Relaxed point defects in Ga9As8N (P1)

Each is one defect in a periodic cell, named by the atoms that it adds and removes. Nearby atoms may have rearranged, and its site needn't be the most stable one. Unless it was free, the lattice is the bulk crystal's, which may come from another functional.

One interstitial H atom (As24Ga27HN3, net moment 1 μB), relaxed in r2SCAN with the lattice free:
55
Lattice="8.7326 -0.008 0.0062 -3.5076 9.0687 -0.029 -7.8317 14.2596 14.6067" pbc="T T T"
Ga -0.027 0.093 0.056
Ga 1.102 3.849 0.075
As -0.897 2.374 0.302
Ga 4.198 4.953 0.693
As 3.525 7.41 0.727
Ga 3.335 1.772 1.425
N 2.667 3.701 1.362
As -1.82 9.038 1.808
Ga -0.947 6.731 1.904
As 6.015 5.064 2.386
Ga 6.989 2.826 2.521
Ga 2.608 8.076 2.909
As 1.674 10.365 2.963
Ga 1.926 4.175 3.212
As 0.901 6.433 3.462
As -3.397 11.764 4.021
Ga -2.661 9.453 4.061
Ga 5.202 5.611 4.615
As 4.316 7.888 4.651
As -0.04 13.093 5.13
Ga 0.884 10.84 5.199
Ga 0.058 6.979 5.701
As -0.863 9.244 5.73
Ga -4.301 12.272 6.242
As -5.241 14.513 6.221
As 2.664 10.69 6.84
Ga 3.511 8.408 6.889
Ga -0.878 13.623 7.404
As -1.756 15.886 7.397
Ga -1.698 9.782 7.981
As -2.623 12.037 7.983
Ga -6.076 15.004 8.452
As -6.957 17.283 8.517
Ga 1.812 11.212 9.063
As 0.893 13.479 9.11
Ga -2.629 16.401 9.604
As 0.074 9.624 9.681
Ga -3.423 12.544 10.244
As -4.387 14.797 10.19
Ga -7.829 17.902 10.715
As -5.295 11.041 10.842
As -0.871 16.328 11.27
Ga 0.149 14.119 11.401
As -1.552 12.382 11.845
Ga -4.11 19.13 11.99
Ga -5.487 15.338 12.324
As -6.039 17.684 12.382
H -6.757 13.282 12.769
N -7.121 14.25 12.776
Ga -1.258 20.101 13.082
Ga -1.934 16.983 13.372
N -2.763 18.802 13.463
As -3.61 15.244 13.9
Ga -6.214 22.01 13.876
As -7.881 20.28 14.41

Ge in place of one As atom (As95Ga108GeN12, charge -1), relaxed in r2SCAN:
216
Lattice="7.9056 -3.7719 14.6652 17.4759 0.0016 -0.0014 -7.0018 17.828 -0.001" pbc="T T T"
Ga 0.007 0.016 0.007
Ga 8.746 0.001 0.003
Ga -3.494 8.918 0.003
Ga 5.24 8.915 0.004
As 7.862 2.341 0.25
As 16.591 2.347 0.252
As 4.356 11.254 0.251
As 13.095 11.258 0.251
Ga 12.942 4.995 0.646
Ga 9.434 13.917 0.645
Ga 4.202 4.988 0.651
Ga 0.704 13.908 0.651
As 3.486 7.355 0.766
As 12.226 7.364 0.773
As -0.013 16.273 0.767
As 8.721 16.28 0.762
N 2.636 3.743 1.309
N 11.374 3.747 1.301
N -0.864 12.659 1.303
N 7.869 12.665 1.301
Ga 3.314 1.824 1.372
Ga 12.05 1.824 1.355
Ga -0.184 10.742 1.368
Ga 8.549 10.748 1.366
As 1.669 0.049 1.832
As 10.406 0.048 1.827
As -1.828 8.964 1.825
As 6.91 8.964 1.823
Ga -0.946 6.687 1.904
Ga 7.794 6.689 1.91
Ga -4.446 15.606 1.903
Ga 4.291 15.605 1.908
As 6.019 5.042 2.348
As 14.757 5.042 2.347
As 2.517 13.958 2.348
As 11.252 13.962 2.342
Ga 7.009 2.82 2.468
Ga 15.757 2.819 2.462
Ga 3.506 11.737 2.469
Ga 12.243 11.742 2.469
As 13.891 1.37 2.942
Ga 2.581 8.015 2.94
Ga 11.318 8.026 2.941
Ga -0.915 16.932 2.944
Ga 7.817 16.937 2.935
As 5.153 1.363 2.956
As 1.652 10.277 2.952
As 10.384 10.285 2.954
Ga 1.92 4.171 3.176
Ga 10.659 4.174 3.17
Ga -1.574 13.091 3.173
Ga 7.156 13.094 3.171
As 0.877 6.384 3.472
As 9.619 6.388 3.474
As -2.621 15.299 3.46
As 6.115 15.304 3.472
As 8.832 2.728 4.031
As 17.569 2.73 4.038
As 5.331 11.644 4.03
As 14.07 11.646 4.028
Ga 9.567 0.435 4.078
Ga 18.311 0.441 4.084
Ga 6.069 9.355 4.079
Ga 14.808 9.357 4.078
Ga 5.211 5.558 4.59
Ga 13.949 5.563 4.585
Ga 1.707 14.476 4.591
Ga 10.448 14.477 4.587
As 7.804 -1.098 4.664
As 16.542 -1.097 4.652
As 4.307 7.813 4.653
As 13.043 7.819 4.654
As 3.447 4.024 5.139
As 12.184 4.028 5.134
As -0.057 12.94 5.138
As 8.679 12.944 5.136
Ga 4.384 1.798 5.205
Ga 13.123 1.802 5.187
Ga 0.879 10.717 5.198
Ga 9.616 10.72 5.201
As 2.628 0.227 5.74
As 11.369 0.233 5.726
Ga 0.043 6.9 5.72
Ga 8.781 6.899 5.721
As -0.875 9.144 5.738
As 7.863 9.144 5.738
Ga -3.451 15.81 5.708
Ga 5.276 15.814 5.719
Ga 7.936 3.192 6.265
Ga 16.679 3.2 6.266
As 6.971 5.407 6.268
As 15.706 5.412 6.267
Ga 4.43 12.115 6.261
Ga 13.182 12.118 6.264
As 3.464 14.326 6.272
As 12.207 14.327 6.263
As 6.158 1.641 6.837
As 14.893 1.649 6.827
As 2.654 10.558 6.827
As 11.396 10.567 6.83
Ga 7.009 -0.622 6.919
Ga 15.75 -0.608 6.903
Ga 3.51 8.304 6.902
Ga 12.249 8.31 6.903
Ga 2.634 4.527 7.429
Ga 11.367 4.527 7.425
Ga 7.858 13.445 7.426
Ga -0.867 13.453 7.434
As -1.792 15.672 7.441
As 6.96 15.676 7.449
As 1.728 6.756 7.451
As 10.467 6.76 7.45
Ga 10.553 0.709 7.992
Ga 19.299 0.72 8.01
As 9.626 2.951 7.984
As 18.364 2.956 7.986
Ga 7.047 9.634 8.003
Ga 15.789 9.64 8.004
As 6.115 11.869 7.985
As 14.862 11.875 7.99
Ga 6.151 5.88 8.514
Ga 14.887 5.887 8.513
Ga 2.625 14.795 8.518
Ga 11.386 14.791 8.513
As 8.764 -0.766 8.59
As 17.495 -0.774 8.583
As 5.253 8.138 8.587
As 13.991 8.145 8.588
Ga 14.038 2.138 9.044
Ga 1.796 11.068 9.039
Ga 10.542 11.063 9.046
Ga 5.302 2.126 9.059
As 4.384 4.371 9.145
As 13.118 4.379 9.145
As 9.607 13.293 9.139
As 0.863 13.286 9.162
Ga 13.141 -1.701 9.703
Ga 21.933 -1.722 9.729
As 12.309 0.573 9.709
As 21.053 0.553 9.701
Ga 9.648 7.223 9.701
Ga 18.384 7.218 9.7
As 8.812 9.495 9.705
As 17.551 9.489 9.708
Ga 8.793 3.455 10.218
Ga 17.537 3.455 10.219
As 7.837 5.672 10.242
As 16.568 5.666 10.246
Ga 5.286 12.373 10.222
Ga 14.037 12.382 10.231
As 4.32 14.582 10.245
As 13.06 14.588 10.235
Ga 7.883 -0.234 10.824
Ga 16.649 -0.212 10.813
As 6.928 2.009 10.831
As 15.654 2.003 10.829
Ga 4.4 8.709 10.813
Ga 13.14 8.708 10.816
As 3.408 10.92 10.83
As 12.154 10.922 10.831
Ge 6.195 -1.815 11.365
As 14.921 -1.813 11.361
As 2.682 7.1 11.363
As 11.421 7.101 11.363
Ga 3.727 4.827 11.512
Ga 12.462 4.824 11.517
Ga 8.963 13.741 11.514
Ga 0.208 13.806 11.551
As 10.599 3.273 11.872
As 19.338 3.278 11.872
As 7.094 12.194 11.873
As 15.846 12.187 11.868
Ga 11.61 1.014 12.046
Ga 20.355 1.023 12.025
Ga 8.104 9.941 12.034
Ga 16.837 9.943 12.036
Ga 10.197 -2.975 12.441
Ga 18.958 -2.994 12.434
As 9.718 -0.522 12.425
As 18.454 -0.538 12.426
Ga 6.708 5.933 12.43
Ga 15.439 5.933 12.435
As 6.209 8.38 12.427
As 14.945 8.376 12.429
N 5.196 4.587 12.89
N 13.932 4.579 12.893
N 1.707 13.485 12.91
N 10.43 13.493 12.889
Ga 5.74 2.529 12.975
Ga 14.485 2.527 12.988
Ga 2.24 11.447 12.99
Ga 10.981 11.441 12.985
Ga 22.627 -0.843 13.311
Ga 13.877 -0.863 13.384
Ga 10.373 8.053 13.381
Ga 19.112 8.059 13.38
N 9.536 9.91 13.449
N 18.274 9.914 13.448
N 13.048 0.998 13.455
N 21.768 1.018 13.456
As 12.163 -2.656 13.911
As 20.899 -2.653 13.909
Ga 9.531 3.956 13.944
Ga 18.28 3.969 13.946
As 8.663 6.254 13.91
As 17.399 6.261 13.909
Ga 6.034 12.88 13.949
Ga 14.771 12.886 13.931
As 7.791 2.305 14.418
As 16.537 2.317 14.421
As 4.297 11.22 14.417
As 13.031 11.23 14.421
Ga 8.965 0.072 14.66
Ga 17.707 0.089 14.654
Ga 5.466 9.005 14.661
Ga 14.198 9.008 14.659

Ge in place of one As atom (As95Ga108GeN12, charge +1), relaxed in r2SCAN:
216
Lattice="7.9056 -3.7719 14.6652 17.4759 0.0016 -0.0014 -7.0018 17.828 -0.001" pbc="T T T"
Ga 0.017 0.001 0.005
Ga 8.737 0.007 0.013
Ga -3.496 8.93 0.005
Ga 5.241 8.924 0.004
Ga -2.44 12.783 -0.001
As 7.862 2.348 0.25
As 16.61 2.34 0.216
As 4.356 11.261 0.249
As 13.097 11.266 0.251
Ga 4.209 5.009 0.648
Ga 12.928 5.019 0.649
Ga 9.439 13.919 0.649
Ga 0.7 13.917 0.655
As 3.485 7.37 0.766
As 12.218 7.38 0.764
As -0.016 16.28 0.775
As 8.727 16.284 0.762
N 2.643 3.761 1.3
N 11.37 3.76 1.297
N -0.866 12.67 1.306
N 7.869 12.673 1.3
Ga 3.319 1.843 1.371
Ga 12.045 1.846 1.366
Ga -0.187 10.754 1.37
Ga 8.547 10.755 1.367
As 1.68 0.064 1.833
As 10.411 0.062 1.825
As -1.829 8.978 1.825
As 6.906 8.975 1.823
Ga -0.943 6.707 1.903
Ga 7.79 6.703 1.908
Ga -4.449 15.617 1.915
Ga 4.288 15.618 1.91
As 6.019 5.053 2.346
As 14.755 5.064 2.336
As 11.256 13.969 2.348
Ga 15.736 2.847 2.437
As 2.517 13.969 2.351
Ga 7.007 2.833 2.465
Ga 3.506 11.749 2.466
Ga 12.244 11.748 2.468
As 13.897 1.38 2.933
Ga 2.582 8.033 2.941
Ga 11.311 8.037 2.939
Ga -0.918 16.942 2.949
Ga 7.819 16.945 2.934
As 5.155 1.374 2.954
As 1.65 10.294 2.955
As 10.382 10.296 2.953
Ga 1.926 4.191 3.163
Ga 10.654 4.186 3.168
Ga -1.579 13.099 3.174
Ga 7.158 13.102 3.17
As 0.88 6.399 3.468
As 9.614 6.398 3.47
As -2.621 15.309 3.477
As 6.117 15.316 3.469
As 8.833 2.733 4.026
As 17.571 2.74 4.001
As 5.331 11.653 4.028
As 14.07 11.651 4.03
Ga 9.571 0.444 4.086
Ga 18.309 0.45 4.078
Ga 6.071 9.361 4.079
Ga 14.809 9.362 4.079
Ga 5.209 5.569 4.587
Ga 13.947 5.575 4.583
As 13.038 7.829 4.647
Ga 1.707 14.485 4.595
Ga 10.449 14.486 4.589
As 7.803 -1.09 4.665
As 16.543 -1.087 4.653
As 4.303 7.826 4.654
As 3.442 4.031 5.131
As 12.181 4.041 5.128
As -0.062 12.952 5.14
As 8.68 12.95 5.135
Ga 4.38 1.808 5.2
Ga 13.114 1.817 5.186
Ga 0.875 10.727 5.201
Ga 9.613 10.724 5.2
As 2.623 0.235 5.739
As 11.369 0.241 5.733
Ga 0.044 6.906 5.716
Ga 8.781 6.903 5.72
As 7.86 9.147 5.737
As -0.877 9.151 5.738
Ga -3.456 15.822 5.724
Ga 5.278 15.822 5.72
Ga 16.672 3.207 6.237
Ga 7.939 3.194 6.262
As 6.966 5.408 6.265
As 15.705 5.419 6.26
Ga 4.438 12.121 6.262
Ga 13.181 12.115 6.264
As 3.464 14.334 6.277
As 12.208 14.327 6.273
As 6.155 1.645 6.831
As 14.895 1.656 6.814
As 2.656 10.566 6.825
As 11.392 10.566 6.825
Ga 7.006 -0.619 6.924
Ga 15.746 -0.603 6.901
Ga 3.513 8.307 6.905
Ga 12.247 8.308 6.899
Ga 2.632 4.535 7.421
Ga 11.369 4.531 7.423
As 1.724 6.763 7.449
As 10.464 6.762 7.448
Ga 7.866 13.448 7.424
Ga -0.87 13.451 7.437
As -1.79 15.674 7.476
As 6.961 15.678 7.451
Ga 10.55 0.716 8.002
Ga 19.287 0.731 8.002
As 9.627 2.957 7.984
As 18.355 2.966 7.969
Ga 7.052 9.635 8.002
Ga 15.787 9.638 8.004
As 6.121 11.873 7.989
As 14.86 11.876 7.994
Ga 6.148 5.878 8.511
Ga 14.884 5.883 8.509
Ga 2.628 14.799 8.528
Ga 11.378 14.798 8.515
As 8.754 -0.764 8.601
As 17.493 -0.77 8.583
As 5.256 8.141 8.585
As 13.989 8.142 8.581
Ga 14.042 2.142 9.037
Ga 1.799 11.057 9.042
Ga 10.538 11.055 9.041
Ga 5.298 2.131 9.052
As 4.375 4.373 9.142
As 13.115 4.377 9.142
As 9.608 13.289 9.148
As 0.864 13.284 9.161
Ga 13.145 -1.695 9.704
As 12.313 0.582 9.704
As 21.041 0.565 9.704
Ga 9.647 7.216 9.7
Ga 18.385 7.215 9.701
As 8.809 9.491 9.71
As 17.548 9.488 9.707
Ga 21.893 -1.71 9.765
Ga 8.794 3.457 10.22
Ga 17.527 3.456 10.209
As 7.829 5.672 10.244
As 16.563 5.669 10.243
Ga 5.287 12.368 10.225
Ga 14.03 12.364 10.238
As 4.326 14.582 10.251
As 13.049 14.574 10.26
Ga 16.641 -0.21 10.811
As 6.922 2.011 10.831
As 15.653 2.006 10.829
Ga 4.404 8.705 10.812
Ga 13.135 8.7 10.812
As 3.411 10.916 10.834
As 12.144 10.915 10.835
Ga 7.889 -0.222 10.852
Ge 6.221 -1.839 11.381
As 14.92 -1.813 11.366
As 2.681 7.104 11.365
As 11.415 7.098 11.367
Ga 3.724 4.836 11.512
Ga 12.461 4.827 11.517
Ga 8.954 13.74 11.52
Ga 0.221 13.773 11.561
As 10.598 3.279 11.873
As 19.329 3.293 11.865
As 7.09 12.191 11.878
As 15.85 12.172 11.873
Ga 11.618 1.029 12.042
Ga 20.331 1.039 12.028
Ga 8.099 9.939 12.039
Ga 16.839 9.928 12.039
Ga 10.209 -2.981 12.446
Ga 18.931 -2.989 12.447
As 9.737 -0.521 12.424
As 18.447 -0.534 12.426
Ga 6.704 5.938 12.435
Ga 15.436 5.935 12.434
As 6.206 8.381 12.431
As 14.94 8.373 12.427
N 5.19 4.593 12.892
N 13.93 4.583 12.892
N 1.72 13.477 12.912
N 10.418 13.492 12.9
Ga 5.736 2.545 12.978
Ga 14.484 2.536 12.988
Ga 2.249 11.439 12.996
Ga 10.97 11.443 12.99
Ga 22.591 -0.817 13.344
Ga 13.878 -0.852 13.386
Ga 10.369 8.057 13.386
Ga 19.111 8.057 13.385
N 13.052 1.009 13.453
N 21.762 1.027 13.454
N 9.532 9.914 13.454
N 18.278 9.913 13.452
As 12.172 -2.651 13.918
As 20.91 -2.656 13.902
Ga 9.53 3.971 13.947
Ga 18.265 3.979 13.941
As 8.66 6.262 13.912
As 17.394 6.267 13.907
Ga 14.771 12.878 13.936
Ga 6.032 12.884 13.956
As 7.792 2.318 14.415
As 16.533 2.323 14.418
As 4.3 11.227 14.431
As 13.028 11.231 14.419
Ga 8.977 0.097 14.652
Ga 17.699 0.101 14.654
Ga 14.198 9.01 14.658

Ge in place of one As atom (As95Ga108GeN12, atomic moments summing to 0.6 μB), relaxed in r2SCAN:
216
Lattice="7.9056 -3.7719 14.6652 17.4759 0.0016 -0.0014 -7.0018 17.828 -0.001" pbc="T T T"
Ga 0.014 0.002 0.004
Ga 8.739 0.005 0.008
Ga -3.495 8.927 0.005
Ga 5.241 8.92 0.004
Ga -2.439 12.778 -0.002
As 16.605 2.343 0.224
As 7.859 2.345 0.252
As 4.355 11.258 0.252
As 13.096 11.262 0.253
Ga 4.207 4.999 0.649
Ga 12.93 5.013 0.65
Ga 9.438 13.914 0.647
Ga 0.703 13.911 0.653
As 3.485 7.363 0.767
As 12.221 7.376 0.768
As -0.014 16.275 0.772
As 8.725 16.279 0.763
N 2.641 3.752 1.305
N 11.37 3.757 1.299
N -0.864 12.663 1.306
N 7.869 12.668 1.302
Ga 3.317 1.834 1.371
Ga 12.047 1.839 1.361
Ga -0.185 10.746 1.37
Ga 8.548 10.75 1.367
As 1.675 0.053 1.831
As 10.409 0.054 1.824
As -1.829 8.969 1.825
As 6.907 8.968 1.823
Ga -0.945 6.697 1.907
Ga 7.79 6.695 1.91
Ga -4.446 15.608 1.91
Ga 4.291 15.61 1.909
As 6.018 5.045 2.348
As 14.753 5.055 2.341
As 2.518 13.962 2.35
As 11.253 13.964 2.347
Ga 15.741 2.837 2.445
Ga 7.006 2.825 2.468
Ga 3.506 11.741 2.47
Ga 12.242 11.743 2.469
As 13.895 1.374 2.934
Ga 2.581 8.023 2.942
Ga 11.314 8.03 2.942
Ga -0.918 16.934 2.947
Ga 7.817 16.937 2.935
As 5.152 1.366 2.956
As 1.65 10.283 2.953
As 10.383 10.288 2.953
Ga 1.925 4.183 3.17
Ga 10.655 4.18 3.17
Ga -1.577 13.092 3.175
Ga 7.156 13.096 3.172
As 0.878 6.39 3.472
As 9.615 6.391 3.472
As -2.621 15.301 3.475
As 6.115 15.307 3.473
As 8.832 2.729 4.027
As 17.573 2.732 4.012
As 5.331 11.645 4.03
As 14.068 11.647 4.028
Ga 9.568 0.438 4.083
Ga 18.31 0.442 4.079
Ga 6.07 9.354 4.079
Ga 14.808 9.358 4.077
Ga 5.21 5.561 4.589
Ga 13.947 5.566 4.585
Ga 1.708 14.478 4.593
Ga 10.447 14.478 4.59
As 7.802 -1.098 4.665
As 16.542 -1.096 4.652
As 4.305 7.815 4.654
As 13.041 7.821 4.651
As 3.442 4.025 5.137
As 12.182 4.031 5.131
As -0.06 12.945 5.141
As 8.679 12.944 5.137
Ga 4.381 1.801 5.203
Ga 13.118 1.807 5.187
Ga 0.876 10.72 5.2
Ga 9.615 10.719 5.2
As 2.624 0.229 5.739
As 11.367 0.236 5.732
Ga 0.043 6.903 5.719
Ga 8.78 6.899 5.721
As -0.877 9.146 5.737
As 7.862 9.144 5.737
Ga -3.456 15.813 5.723
Ga 5.275 15.817 5.721
Ga 16.67 3.203 6.245
Ga 7.935 3.191 6.262
As 6.968 5.405 6.267
As 15.704 5.415 6.263
Ga 4.433 12.115 6.262
Ga 13.179 12.112 6.263
As 3.463 14.328 6.276
As 12.205 14.322 6.27
As 6.154 1.642 6.835
As 14.893 1.65 6.822
As 2.655 10.561 6.826
As 11.393 10.563 6.827
Ga 7.003 -0.62 6.924
Ga 15.747 -0.607 6.901
Ga 3.511 8.305 6.902
Ga 12.248 8.306 6.902
Ga 2.631 4.529 7.427
Ga 11.368 4.529 7.425
As 1.726 6.758 7.449
Ga -0.872 13.449 7.437
Ga 7.86 13.445 7.426
As 10.463 6.76 7.451
As -1.792 15.672 7.473
As 6.96 15.676 7.451
Ga 10.55 0.714 8.001
Ga 19.291 0.724 8.005
As 9.624 2.955 7.984
As 18.355 2.957 7.971
Ga 7.049 9.632 8.002
Ga 15.788 9.635 8.003
As 6.117 11.868 7.985
As 14.859 11.87 7.99
Ga 6.149 5.879 8.512
Ga 14.887 5.883 8.512
Ga 2.628 14.798 8.524
Ga 11.378 14.795 8.513
As 8.753 -0.765 8.603
As 17.492 -0.771 8.584
As 5.253 8.137 8.584
As 13.99 8.141 8.586
Ga 14.039 2.142 9.041
Ga 1.798 11.057 9.041
Ga 10.54 11.059 9.043
Ga 5.299 2.129 9.057
As 4.379 4.372 9.145
As 13.115 4.379 9.145
As 9.605 13.291 9.144
As 0.867 13.281 9.158
Ga 13.143 -1.697 9.704
As 12.311 0.579 9.708
As 21.044 0.563 9.706
Ga 9.647 7.221 9.703
Ga 18.386 7.216 9.699
As 8.811 9.493 9.707
As 17.55 9.485 9.707
Ga 21.894 -1.715 9.758
Ga 8.794 3.46 10.22
Ga 17.529 3.455 10.21
As 7.833 5.673 10.243
As 16.567 5.667 10.245
Ga 5.29 12.37 10.222
Ga 14.032 12.368 10.232
As 4.326 14.581 10.248
As 13.05 14.574 10.25
Ga 16.643 -0.212 10.815
As 6.924 2.015 10.835
As 15.653 2.004 10.829
Ga 4.404 8.707 10.812
Ga 13.139 8.705 10.815
As 3.412 10.917 10.831
As 12.147 10.917 10.833
Ga 7.891 -0.217 10.856
Ge 6.218 -1.837 11.372
As 14.919 -1.813 11.364
As 2.682 7.104 11.363
As 11.419 7.101 11.365
Ga 3.725 4.834 11.513
Ga 12.462 4.828 11.519
Ga 8.957 13.741 11.517
Ga 0.221 13.776 11.549
As 10.599 3.279 11.873
As 19.329 3.29 11.867
As 7.092 12.192 11.876
As 15.847 12.174 11.869
Ga 11.618 1.027 12.044
Ga 20.338 1.038 12.027
Ga 8.104 9.94 12.036
Ga 16.842 9.932 12.037
Ga 10.208 -2.979 12.442
Ga 18.938 -2.991 12.441
As 9.734 -0.52 12.428
As 18.451 -0.535 12.428
Ga 6.706 5.939 12.432
Ga 15.438 5.934 12.434
As 6.208 8.383 12.43
As 14.944 8.375 12.429
N 5.192 4.595 12.892
N 13.932 4.582 12.894
N 1.716 13.479 12.907
N 10.421 13.492 12.895
Ga 5.738 2.544 12.979
Ga 14.487 2.533 12.988
Ga 2.249 11.438 12.991
Ga 10.976 11.441 12.988
Ga 22.603 -0.819 13.333
Ga 13.878 -0.857 13.384
Ga 10.372 8.055 13.383
Ga 19.113 8.056 13.383
N 13.052 1.005 13.455
N 21.761 1.03 13.455
N 9.534 9.911 13.452
N 18.278 9.911 13.451
As 12.168 -2.652 13.915
As 20.906 -2.657 13.901
Ga 9.532 3.966 13.946
Ga 18.271 3.975 13.945
As 8.661 6.259 13.91
As 17.396 6.265 13.909
Ga 14.776 12.877 13.93
Ga 6.034 12.882 13.953
As 7.791 2.314 14.42
As 16.535 2.319 14.422
As 4.301 11.222 14.427
As 13.031 11.23 14.42
Ga 8.975 0.09 14.656
Ga 17.701 0.094 14.655
Ga 14.199 9.007 14.659

One N vacancy (As48Ga54N5, net moment 1 μB), relaxed in r2SCAN:
107
Lattice="-5.2371 -8.9148 0.0012 -12.2388 8.9132 0.0002 -6.1694 21.6007 -14.6669" pbc="T T T"
As -15.849 23.947 -14.501
As -12.305 15.029 -14.414
Ga -15.948 17.674 -14.036
As -16.647 20.043 -13.912
As -7.921 20.076 -13.894
Ga -7.473 17.718 -13.505
N -17.515 16.42 -13.392
Ga -20.343 23.397 -13.27
Ga -11.596 23.42 -13.326
N -8.88 16.388 -13.233
As -13.248 21.658 -12.864
As -9.754 12.724 -12.829
Ga -21.089 19.376 -12.824
Ga -12.361 19.386 -12.769
As -14.127 17.727 -12.333
Ga -16.644 24.366 -12.256
As -17.607 26.613 -12.29
Ga -13.16 15.502 -12.199
Ga -14.078 11.793 -11.699
As -15.012 14.045 -11.712
Ga -17.565 20.681 -11.739
As -18.5 22.942 -11.704
Ga -18.224 16.847 -11.531
Ga -9.601 16.814 -11.362
As -19.281 19.052 -11.232
As -10.55 19.073 -11.181
As -20.056 15.409 -10.678
Ga -10.575 13.093 -10.564
As -11.382 15.358 -10.585
Ga -14.075 22.038 -10.606
Ga -14.922 18.243 -10.091
Ga -11.435 9.316 -10.039
As -12.345 11.566 -9.994
As -15.831 20.495 -10.028
As -16.691 16.711 -9.567
Ga -15.77 14.485 -9.466
Ga -7.021 14.476 -9.461
As -7.969 16.697 -9.5
Ga -7.851 10.663 -8.98
Ga -16.604 10.679 -8.935
As -17.526 12.916 -8.931
As -8.77 12.904 -8.918
Ga -8.694 6.968 -8.44
As -9.657 9.18 -8.391
Ga -12.223 15.874 -8.356
As -13.17 18.091 -8.396
As -10.466 5.417 -7.851
Ga -4.372 12.075 -7.778
As -13.997 14.316 -7.828
Ga -13.124 12.068 -7.74
Ga -5.243 8.304 -7.281
As -6.155 10.525 -7.262
Ga -14.005 8.297 -7.212
As -14.913 10.525 -7.208
Ga -6.093 4.498 -6.669
As -15.744 6.72 -6.655
As -6.987 6.744 -6.731
Ga -9.563 13.407 -6.644
As -7.875 2.992 -6.077
Ga -19.209 9.647 -6.145
Ga -10.475 9.663 -6.145
As -11.366 11.921 -6.065
Ga -11.305 5.922 -5.634
Ga -14.828 14.821 -5.616
As -3.507 8.14 -5.542
As -12.243 8.158 -5.515
Ga -12.197 2.086 -5.022
As -4.331 4.357 -4.961
Ga -15.731 11.005 -4.966
As -13.023 4.357 -4.949
Ga -7.789 7.266 -4.504
Ga -16.512 7.201 -4.391
As -17.512 9.415 -4.414
As -8.775 9.473 -4.432
As -9.638 5.82 -3.899
Ga -8.734 3.572 -3.85
As -18.446 5.787 -3.827
Ga -12.194 12.501 -3.829
As -10.434 1.921 -3.352
As -13.951 10.916 -3.313
Ga -9.392 -0.329 -3.175
Ga -12.921 8.662 -3.161
As -14.654 6.967 -2.763
As -6.03 7.057 -2.806
Ga -5.038 4.799 -2.638
Ga -13.419 4.692 -2.493
Ga -9.915 9.849 -2.26
Ga -6.424 0.778 -2.246
As -6.921 3.224 -2.248
As -15.585 3.35 -2.227
N -7.939 -0.563 -1.786
Ga -10.841 6.587 -1.848
N -11.411 8.568 -1.827
Ga -7.397 -2.614 -1.687
Ga -11.65 2.826 -1.414
Ga -2.777 2.917 -1.3
N -8.843 -4.146 -1.224
Ga -3.588 -1.207 -0.766
As -4.462 1.096 -0.772
Ga -12.347 -1.224 -0.72
As -13.248 1.047 -0.728
As -8.866 6.066 -0.308
As -5.346 -2.826 -0.245
Ga -4.202 -5.055 -0.004
Ga -17.429 0.046 -0.026
Ga -8.743 0.015 -0.027
Ga -7.701 3.845 -0.032
